Relaxed surfaces of BaPd2In (Pnma)

Miller indices refer to the conventional cell with roughly a = 7.6 Å, b = 6.9 Å, c = 7.0 Å. A slab's termination, or an adsorbate's site, needn't be the most stable one. Unless it was free, the lattice is the bulk crystal's, which may come from another functional.

A (101) slab (12 Ba, 12 In and 24 Pd atoms), relaxed in LDA:
48
Lattice="6.9823 0 0 0 10.2347 0 0 0 29.4859" pbc="T T F"
Ba 1.746 3.408 7.933
Ba 5.237 8.524 7.894
In 1.746 10.113 8.417
Pd 3.925 5.646 8.673
Pd 6.548 5.646 8.673
In 5.237 3.356 9.141
Pd 3.856 1.095 9.495
Pd 6.618 1.095 9.495
In 1.746 6.246 9.927
Pd 0.335 8.521 10.039
Pd 3.156 8.521 10.039
Pd 0.407 3.868 10.727
Pd 3.084 3.868 10.727
In 5.237 9.714 11.246
Ba 5.237 6.177 11.389
Ba 1.746 1.036 11.629
Ba 5.237 2.687 12.868
In 1.746 4.264 13.118
Ba 1.746 7.706 13.097
Pd 3.9 9.924 13.595
Pd 6.574 9.924 13.595
Pd 3.874 5.406 14.393
Pd 6.599 5.406 14.393
In 5.237 7.721 14.511
In 1.746 0.533 14.975
Pd 0.383 2.848 15.093
Pd 3.108 2.848 15.093
Pd 0.409 8.565 15.891
Pd 3.083 8.565 15.891
Ba 5.237 0.548 16.389
In 5.237 3.99 16.368
Ba 1.746 5.567 16.617
Ba 5.237 7.218 17.857
Ba 1.746 2.078 18.097
In 1.746 8.774 18.24
Pd 3.898 4.386 18.759
Pd 6.576 4.386 18.759
Pd 3.826 9.967 19.447
Pd 6.647 9.967 19.447
In 5.237 2.008 19.559
Pd 0.364 7.159 19.991
Pd 3.127 7.159 19.991
In 1.746 4.898 20.345
Pd 0.434 2.608 20.813
Pd 3.057 2.608 20.813
In 5.237 8.376 21.069
Ba 5.237 4.846 21.553
Ba 1.746 9.965 21.592

A (201) slab (16 Ba, 16 In and 32 Pd atoms), relaxed in LDA with the first 27 atoms held:
64
Lattice="6.9823 0 0 0 15.7057 0 0 0 30.2302" pbc="T T F"
In 5.237 13.709 12.373
In 1.746 3.073 12.71
In 5.237 6.875 12.934
Ba 5.237 1.561 13.033
Pd 3.891 4.579 13.354
Pd 6.583 4.579 13.354
Ba 5.237 10.441 13.6
Pd 0.4 8.225 13.864
Pd 3.091 8.225 13.864
Pd 3.891 14.581 14.538
Pd 6.583 14.581 14.538
Ba 1.746 12.365 14.802
Pd 0.4 2.521 15.048
Pd 3.091 2.521 15.048
Ba 1.746 5.54 15.368
In 1.746 0.225 15.468
In 5.237 4.028 15.692
In 1.746 9.097 16.029
In 5.237 12.9 16.253
Ba 5.237 7.585 16.353
Pd 3.891 10.603 16.673
Pd 6.583 10.603 16.673
Ba 5.237 0.759 16.919
Pd 0.4 14.249 17.183
Pd 3.091 14.249 17.183
Pd 3.891 4.9 17.857
Pd 6.583 4.9 17.857
Pd 3.916 2.549 8.095
Pd 6.557 2.549 8.095
Ba 1.746 0.322 8.179
In 1.746 3.751 8.964
In 5.237 0.732 9.508
In 1.746 12.743 9.546
Ba 5.237 11.157 9.695
Pd 3.892 14.207 10.054
Pd 6.581 14.207 10.054
Ba 5.237 4.461 10.181
Pd 0.369 2.076 10.637
Pd 3.122 2.076 10.637
Pd 3.94 8.613 11.306
Pd 6.533 8.613 11.306
Ba 1.746 6.456 11.47
Pd 0.361 12.155 11.765
Pd 3.13 12.155 11.765
In 1.746 9.894 12.001
Ba 1.746 15.191 12.101
Ba 1.746 2.686 18.051
Pd 0.389 8.449 18.326
Pd 3.102 8.449 18.326
Ba 1.746 11.385 18.832
In 5.237 9.956 18.929
In 1.746 6.239 18.971
In 1.746 15.062 19.32
In 5.237 3.2 19.627
Ba 5.237 13.595 19.703
Pd 3.854 0.968 19.889
Pd 6.619 0.968 19.889
Ba 5.237 6.641 20.287
Pd 0.444 4.372 20.403
Pd 3.047 4.372 20.403
Pd 0.432 14.706 21.591
Pd 3.059 14.706 21.591
Ba 1.746 1.902 22.007
In 5.237 0.344 22.14

A (102) slab (16 Ba, 16 In and 32 Pd atoms), relaxed in LDA with the first 36 atoms held:
64
Lattice="6.9823 0 0 0 16.6455 0 0 0 30.9608" pbc="T T F"
Pd 3.891 13.51 12.146
Pd 6.583 13.51 12.146
In 5.237 11.136 12.514
Ba 5.237 16.562 12.546
In 5.237 7.205 13.02
In 1.746 1.321 13.191
Ba 1.746 8.61 13.666
In 1.746 14.035 13.698
Pd 0.4 11.661 14.066
Pd 3.091 11.661 14.066
Ba 1.746 4.674 14.163
Pd 3.891 2.143 14.608
Pd 6.583 2.143 14.608
Pd 0.4 16.126 14.735
Pd 3.091 16.126 14.735
Ba 5.237 13.596 15.18
Pd 3.891 6.608 15.277
Pd 6.583 6.608 15.277
In 5.237 4.234 15.646
Ba 5.237 9.66 15.678
In 5.237 0.303 16.152
In 1.746 11.065 16.323
Ba 1.746 1.708 16.797
In 1.746 7.134 16.829
Pd 0.4 4.76 17.198
Pd 3.091 4.76 17.198
Ba 1.746 14.418 17.295
Pd 3.891 11.887 17.74
Pd 6.583 11.887 17.74
Pd 0.4 9.225 17.867
Pd 3.091 9.225 17.867
Ba 5.237 6.694 18.312
Pd 3.891 16.352 18.409
Pd 6.583 16.352 18.409
Ba 5.237 2.758 18.809
In 5.237 13.978 18.777
Ba 1.746 1.967 8.296
Pd 3.916 4.017 9.167
Pd 6.558 4.017 9.167
In 5.237 1.737 9.45
Ba 5.237 6.954 9.371
In 1.746 8.239 10.19
In 1.746 4.459 10.536
Ba 1.746 11.69 11.043
Pd 0.389 2.088 11.05
Pd 3.102 2.088 11.05
Pd 3.894 9.067 11.509
Pd 6.58 9.067 11.509
Pd 0.362 6.419 11.603
Pd 3.129 6.419 11.603
Ba 5.237 3.938 12.111
In 5.237 10.09 19.176
In 1.746 4.235 19.424
Ba 1.746 11.35 19.958
Pd 0.437 14.302 20.131
Pd 3.054 14.302 20.131
In 1.746 16.622 20.111
Pd 0.386 2.126 20.811
Pd 3.105 2.126 20.811
Pd 3.913 4.795 20.802
Pd 6.561 4.795 20.802
Ba 5.237 16.196 21.4
In 5.237 2.997 22.245
Ba 1.746 4.073 22.808
